Relaxed point defects in Dy5Si2BO13 (P21/m)

Each is one defect in a periodic cell, named by the atoms that it adds and removes. Nearby atoms may have rearranged, and its site needn't be the most stable one. Unless it was free, the lattice is the bulk crystal's, which may come from another functional.

B in place of one Si atom (B13Dy60O156Si23, charge -1), relaxed in r2SCAN:
252
Lattice="-13.6606 0 7.919 -13.8055 0 -8.0904 9.1554 -13.4427 0.0571" pbc="T T T"
O -7.432 -10.545 -7.329
O -9.504 -5.041 -7.086
O -10.076 -8.398 -6.877
Dy -12.576 -1.6 -6.257
Dy -5.724 -11.761 -6.18
O -11.741 -6.31 -6.047
O -11.734 -3.738 -6.046
O -2.548 -12.967 -5.892
Dy -9.197 -10.085 -5.613
O -7.614 -8.407 -5.554
Dy -9.206 -6.718 -5.603
Dy -9.197 -3.352 -5.61
O -16.769 -1.669 -5.61
O -14.472 -2.964 -5.488
O -5.317 -7.116 -5.435
O -14.461 -0.358 -5.371
O -5.306 -9.722 -5.311
B -2.566 -11.761 -4.966
Si -11.786 -5.022 -5.039
O -7.648 -11.762 -4.852
Si -6.135 -8.393 -4.879
Si -15.29 -1.685 -4.935
O -7.642 -5.047 -4.819
O -10.341 -11.76 -4.294
O -1.233 -11.761 -4.284
O -10.342 -5.036 -4.283
O -19.095 -1.68 -4.196
O -9.942 -8.4 -4.14
O -9.92 -1.718 -4.107
O -3.662 -11.762 -4.005
O -13.024 -5.033 -4.017
O -3.869 -5.045 -3.962
O -12.619 -8.413 -3.86
O -12.595 -1.724 -3.868
O -3.438 -8.356 -3.812
O -15.315 -8.42 -3.317
O -6.151 -8.366 -3.259
Si -16.82 -5.044 -3.253
O -15.307 -1.711 -3.315
O -6.162 -1.677 -3.265
Si -7.642 -11.763 -3.23
Si 1.496 -11.76 -3.173
Si -7.664 -5.047 -3.196
Si -20.328 -1.677 -3.168
Si -11.173 -8.404 -3.111
Si -11.162 -1.714 -3.098
Si -2.006 -8.369 -3.04
O -8.456 -13.06 -2.699
O 0.672 -13.066 -2.679
O -8.456 -10.465 -2.7
O 0.672 -10.454 -2.68
O -17.635 -6.345 -2.733
O -8.481 -6.347 -2.679
O -17.637 -3.742 -2.738
O -8.477 -3.749 -2.667
Dy -4.527 -13.416 -2.611
O -6.135 -11.763 -2.62
Dy -4.527 -10.109 -2.613
O -15.337 -5.045 -2.587
Dy -13.755 -13.429 -2.528
O 2.97 -11.76 -2.484
Dy -13.755 -10.092 -2.527
Dy -13.753 -6.729 -2.542
Dy -4.596 -6.725 -2.464
O -6.181 -5.043 -2.531
Dy -13.754 -3.357 -2.521
Dy -4.603 -3.358 -2.492
Dy 4.558 -13.44 -2.43
O -20.389 -2.964 -2.166
O -20.357 -0.4 -2.157
O -11.203 -9.682 -2.101
O -11.232 -7.119 -2.106
O -11.221 -2.983 -2.078
O -11.21 -0.422 -2.105
O -2.057 -9.661 -2.048
O -2.068 -7.099 -2.021
O -2.057 -2.954 -2.035
Dy -10.33 -11.762 -1.851
Dy -1.226 -11.761 -1.921
Dy -17.168 -8.413 -1.904
Dy -7.999 -8.413 -1.861
Dy -19.501 -5.035 -1.915
Dy -17.155 -1.672 -1.919
Dy -8.02 -1.675 -1.875
Dy 1.135 -8.403 -1.817
Dy -10.341 -5.053 -1.85
Dy -1.185 -5.031 -1.795
O -12.852 -11.762 -1.29
O -12.885 -5.051 -1.267
O -3.722 -11.762 -1.237
O 5.442 -11.759 -1.158
O -3.728 -5.026 -1.21
O -22.612 -1.667 -1.103
O -13.454 -1.645 -1.089
O -13.458 -8.411 -1.045
O -4.298 -8.438 -1.034
O -4.299 -1.677 -1.006
O -15.524 -9.614 -0.781
O -6.374 -9.616 -0.75
O -15.5 -7.186 -0.814
O -6.334 -7.19 -0.754
O -15.49 -2.894 -0.813
O -6.352 -2.893 -0.759
O -24.678 -0.464 -0.839
O -15.53 -0.467 -0.807
O -6.357 -0.465 -0.759
O 2.797 -9.612 -0.702
O 2.802 -7.184 -0.701
B -23.92 -1.673 -0.382
B -14.749 -1.66 -0.355
B -14.766 -8.405 -0.325
B -5.592 -8.424 -0.299
B -5.604 -1.679 -0.287
B 3.549 -8.398 -0.229
O -18.277 -11.76 -0.107
O -9.084 -11.762 -0.068
Dy -6.882 -11.763 -0.11
O 0.023 -11.761 -0.065
Dy -20.548 -8.403 -0.078
O -18.342 -8.449 -0.083
O -9.195 -8.393 -0.052
O -18.271 -5.043 -0.117
Dy -16.062 -5.047 -0.141
Dy -6.906 -5.043 -0.092
Dy -20.556 -1.663 -0.072
O -18.348 -1.691 -0.108
O -9.198 -1.69 -0.056
Dy -16.062 -11.761 0.007
Dy 2.23 -11.76 -0.04
Dy -11.402 -8.418 -0.016
Dy -2.26 -8.41 0.033
O -0.043 -8.388 0.002
O -9.112 -5.048 -0.049
O 0.039 -5.028 0.005
Dy 2.244 -5.029 -0.027
Dy -11.414 -1.67 -0.026
Dy -2.238 -1.672 0.037
O -0.032 -1.629 0.031
B -21.859 -5.04 0.114
B -12.666 -11.761 0.158
B -3.555 -11.762 0.208
B -12.706 -5.044 0.175
B -3.549 -5.034 0.232
B 5.627 -11.76 0.289
O -11.904 -12.97 0.609
O -11.903 -10.553 0.608
O -21.112 -6.254 0.587
O -11.954 -6.254 0.65
O -21.111 -3.828 0.587
O -11.961 -3.827 0.646
O -2.812 -12.976 0.694
O -2.812 -10.548 0.695
O -2.806 -6.251 0.704
O -2.8 -3.823 0.708
O 6.373 -12.975 0.761
O -13.959 -11.76 0.876
O -4.855 -11.762 0.94
O -14.011 -5.044 0.893
O 4.31 -11.76 0.995
O -4.856 -5.033 0.951
O -14.603 -8.403 1.119
O -5.399 -8.411 1.147
O -23.755 -1.676 1.061
O -14.557 -1.673 1.091
O -5.423 -1.679 1.156
Dy -10.288 -11.762 1.741
Dy -17.081 -8.478 1.718
Dy -7.965 -8.407 1.743
Dy -19.446 -5.046 1.702
Dy -17.117 -1.679 1.687
Dy -7.969 -1.679 1.741
Dy -1.142 -11.761 1.767
Dy 1.187 -8.394 1.8
Dy -10.297 -5.041 1.763
Dy -1.135 -5.033 1.823
O -16.241 -6.338 1.93
O -16.243 -3.765 1.93
O -7.081 -13.047 1.988
O 2.061 -13.04 2.032
O -16.21 -10.554 2.028
O -7.083 -10.478 1.988
O 2.06 -10.479 2.032
O -7.081 -6.328 1.988
O -7.088 -3.759 1.987
Dy -13.795 -13.406 2.419
Dy -4.546 -13.437 2.431
Dy -13.797 -10.116 2.42
Dy -4.545 -10.088 2.433
O -12.136 -8.415 2.421
Dy -13.704 -6.728 2.369
Dy -4.553 -6.725 2.422
Dy -13.715 -3.358 2.368
Dy -4.55 -3.357 2.432
O -21.29 -1.666 2.363
O -12.127 -1.682 2.428
Dy 4.608 -13.435 2.477
O -2.97 -8.399 2.484
O -18.99 -2.979 2.518
O -18.975 -0.382 2.516
O -9.83 -0.382 2.547
O -9.821 -9.699 2.577
O -0.674 -9.698 2.606
O -9.836 -7.103 2.574
O -0.671 -7.097 2.649
O -9.826 -2.981 2.591
Si -16.291 -5.054 2.936
Si -7.129 -11.762 2.992
Si 2.018 -11.76 3.046
Si -7.132 -5.043 2.994
Si -19.81 -1.674 3.029
O -12.147 -11.761 3.126
Si -10.655 -8.406 3.088
Si -1.487 -8.406 3.15
Si -10.644 -1.673 3.092
O -2.978 -11.762 3.212
O -12.153 -5.035 3.159
O -2.994 -5.04 3.214
O -5.687 -11.761 3.746
O -14.849 -5.043 3.696
O -5.689 -5.041 3.748
O -14.452 -1.68 3.836
O -14.423 -8.361 3.872
O -5.295 -8.397 3.893
O -8.364 -11.761 4.018
O -8.368 -5.042 4.017
O 0.786 -11.761 4.072
O -17.124 -1.682 4.119
O -7.968 -8.396 4.177
O -7.969 -1.665 4.172
O -10.668 -8.399 4.712
O -10.664 -1.658 4.716
Si -3.003 -11.76 4.839
Si -12.168 -5.028 4.782
Si -6.522 -8.397 4.926
Si -15.678 -1.677 4.868
O -3.833 -13.062 5.339
O -3.832 -10.457 5.336
O -12.981 -6.325 5.314
O -12.983 -3.727 5.301
O -10.682 -5.03 5.44
O -1.524 -11.76 5.506
Dy -9.102 -10.08 5.489
Dy -9.109 -6.72 5.49
Dy -9.1 -3.348 5.495
O -6.567 -9.68 5.933
O -6.563 -7.118 5.94
O -15.724 -0.394 5.874
Dy -12.515 -1.661 6.131
Dy -5.686 -11.759 6.183
O -8.232 -5.04 6.76
O -8.805 -8.401 6.971
O -10.847 -2.892 7.219
